Relaxed surfaces of PdFe5VCo (P4/mmm)

Miller indices refer to the conventional cell with roughly a = 4.1 Å, c = 11.8 Å. A slab's termination, or an adsorbate's site, needn't be the most stable one. Unless it was free, the lattice is the bulk crystal's, which may come from another functional.

A (001) slab (4 Co, 20 Fe, 4 Pd and 4 V atoms, net moment 0.7 μB), relaxed in r2SCAN with the first 20 atoms held:
32
Lattice="4.0838 0 0 0 4.0838 0 0 0 36.719" pbc="T T F"
Co 0 0 11.578
Co 2.042 2.042 11.578
Fe 2.042 0 12.963
Fe 0 2.042 12.963
Fe 2.042 2.042 14.444
V 0 0 14.452
Fe 2.042 0 15.875
Fe 0 2.042 15.875
Pd 0 0 17.531
Pd 2.042 2.042 17.531
Fe 2.042 0 19.188
Fe 0 2.042 19.188
V 0 0 20.611
Fe 2.042 2.042 20.619
Fe 2.042 0 22.1
Fe 0 2.042 22.1
Co 0 0 23.485
Co 2.042 2.042 23.485
Fe 2.042 0 24.87
Fe 0 2.042 24.87
Fe 2.042 0 7.336
Fe 0 2.042 7.336
V 0 0 8.696
Fe 2.042 2.042 8.684
Fe 2.042 0 10.204
Fe 0 2.042 10.204
V 0 0 26.349
Fe 2.042 2.042 26.332
Fe 2.042 0 27.791
Fe 0 2.042 27.791
Pd 0 0 29.345
Pd 2.042 2.042 29.325

A (100) slab (12 Co, 60 Fe, 12 Pd and 12 V atoms), relaxed in r2SCAN with the first 32 atoms held:
96
Lattice="4.0838 0 0 0 23.8151 0 0 0 24.7696" pbc="T T F"
Pd 0 0 11.364
Fe 2.042 1.656 11.364
V 0 3.08 11.364
Fe 2.042 4.569 11.364
Co 0 5.954 11.364
Fe 2.042 7.339 11.364
V 0 8.828 11.364
Fe 2.042 10.251 11.364
Pd 0 11.908 11.364
Fe 2.042 13.564 11.364
V 0 14.987 11.364
Fe 2.042 16.476 11.364
Co 0 17.861 11.364
Fe 2.042 19.246 11.364
V 0 20.735 11.364
Fe 2.042 22.159 11.364
Pd 2.042 0 13.406
Fe 0 1.656 13.406
Fe 2.042 3.087 13.406
Fe 0 4.569 13.406
Co 2.042 5.954 13.406
Fe 0 7.339 13.406
Fe 2.042 8.82 13.406
Fe 0 10.251 13.406
Pd 2.042 11.908 13.406
Fe 0 13.564 13.406
Fe 2.042 14.995 13.406
Fe 0 16.476 13.406
Co 2.042 17.861 13.406
Fe 0 19.246 13.406
Fe 2.042 20.728 13.406
Fe 0 22.159 13.406
Pd 0 0 7.249
Pd 0 11.908 7.249
Fe 2.042 1.683 7.303
V 0 3.098 7.284
V 0 8.81 7.284
Fe 2.042 10.224 7.303
Fe 2.042 13.591 7.303
V 0 15.005 7.284
V 0 20.718 7.284
Fe 2.042 22.132 7.303
Fe 2.042 4.6 7.353
Co 0 5.954 7.418
Fe 2.042 7.307 7.353
Fe 2.042 16.508 7.353
Co 0 17.861 7.418
Fe 2.042 19.215 7.353
Pd 2.042 0 9.315
Fe 0 1.651 9.257
Fe 2.042 3.075 9.324
Fe 0 4.552 9.327
Fe 0 7.355 9.327
Fe 2.042 8.832 9.324
Fe 0 10.257 9.257
Pd 2.042 11.908 9.315
Fe 0 13.558 9.257
Fe 2.042 14.983 9.324
Fe 0 16.46 9.327
Fe 0 19.263 9.327
Fe 2.042 20.74 9.324
Fe 0 22.164 9.257
Co 2.042 5.954 9.359
Co 2.042 17.861 9.359
Fe 2.042 4.566 15.421
Co 0 5.954 15.431
Fe 2.042 7.342 15.421
Fe 2.042 16.473 15.421
Co 0 17.861 15.431
Fe 2.042 19.249 15.421
Pd 0 0 15.482
Fe 2.042 1.636 15.502
V 0 3.068 15.455
V 0 8.839 15.455
Fe 2.042 10.272 15.502
Pd 0 11.908 15.482
Fe 2.042 13.543 15.502
V 0 14.976 15.455
V 0 20.747 15.455
Fe 2.042 22.18 15.502
Co 2.042 5.954 17.333
Co 2.042 17.861 17.333
Fe 2.042 3.117 17.437
Fe 2.042 8.791 17.437
Fe 2.042 15.024 17.437
Fe 2.042 20.698 17.437
Pd 2.042 0 17.495
Fe 0 1.707 17.525
Fe 0 4.574 17.458
Fe 0 7.334 17.458
Fe 0 10.2 17.525
Pd 2.042 11.908 17.495
Fe 0 13.615 17.525
Fe 0 16.481 17.458
Fe 0 19.241 17.458
Fe 0 22.108 17.525

A (201) slab (12 Co, 60 Fe, 12 Pd and 12 V atoms, net moment 0.4 μB), relaxed in r2SCAN with the first 38 atoms held:
96
Lattice="4.0838 0 0 0 24.1628 0 0 0 28.088" pbc="T T F"
Fe 0 4.158 11.797
Fe 2.042 16.239 11.797
Co 2.042 5.523 12.031
Co 0 17.604 12.031
Fe 0 6.888 12.266
Fe 2.042 18.969 12.266
Fe 2.042 8.348 12.516
V 0 20.437 12.517
Fe 0 9.759 12.758
Fe 2.042 21.84 12.758
Pd 2.042 11.391 13.038
Pd 0 23.473 13.038
Fe 2.042 0.942 13.318
Fe 0 13.023 13.318
V 0 2.345 13.558
Fe 2.042 14.434 13.56
Fe 2.042 3.813 13.81
Fe 0 15.894 13.81
Co 0 5.178 14.044
Co 2.042 17.259 14.044
Fe 2.042 6.543 14.278
Fe 0 18.624 14.278
V 0 8.011 14.53
Fe 2.042 20.084 14.528
Fe 2.042 9.414 14.77
Fe 0 21.495 14.77
Pd 0 11.046 15.05
Pd 2.042 23.127 15.05
Fe 0 0.597 15.33
Fe 2.042 12.678 15.33
Fe 2.042 2.008 15.572
V 0 14.081 15.571
Fe 0 3.468 15.822
Fe 2.042 15.549 15.822
Co 2.042 4.833 16.057
Co 0 16.914 16.057
Fe 0 6.198 16.291
Fe 2.042 18.279 16.291
Fe 2.042 14.129 7.411
V 0 15.566 7.58
Fe 2.042 17.007 7.866
Co 0 18.318 8.155
Fe 2.042 19.651 8.317
V 0 21.14 8.5
Fe 2.042 22.517 8.746
Pd 0 0.016 8.984
Pd 2.042 12.144 9.092
Fe 0 13.686 9.168
Fe 2.042 1.662 9.313
V 0 3.055 9.538
Fe 2.042 15.137 9.545
Fe 2.042 4.521 9.844
Fe 0 16.588 9.8
Co 0 5.849 10.134
Co 2.042 17.964 10.064
Fe 2.042 7.205 10.302
Fe 0 19.349 10.271
V 0 8.691 10.511
Fe 2.042 20.802 10.514
Fe 2.042 10.044 10.711
Fe 0 22.213 10.689
Pd 0 11.659 10.96
Pd 2.042 23.826 11.02
Fe 0 1.298 11.243
Fe 2.042 13.341 11.277
Fe 2.042 2.691 11.544
V 0 14.757 11.539
Fe 2.042 7.684 16.552
V 0 19.753 16.556
Fe 0 9.11 16.835
Fe 2.042 21.157 16.838
Pd 2.042 10.784 17.132
Pd 0 22.769 17.095
Fe 2.042 0.209 17.39
Fe 0 12.385 17.412
Fe 2.042 13.778 17.544
V 0 1.622 17.586
Fe 2.042 3.103 17.796
Fe 0 15.208 17.812
Co 2.042 16.591 17.94
Co 0 4.462 18.04
Fe 2.042 5.84 18.262
Fe 0 17.936 18.285
V 0 7.282 18.531
Fe 2.042 19.378 18.505
Fe 0 20.746 18.829
Fe 2.042 8.764 18.902
Pd 0 10.275 19.077
Pd 2.042 22.427 19.084
Fe 0 24.089 19.404
Fe 2.042 1.327 19.547
Fe 0 2.752 19.813
Co 2.042 4.125 19.91
Fe 0 5.437 20.259
Fe 2.042 6.83 20.473
Fe 0 8.195 20.701
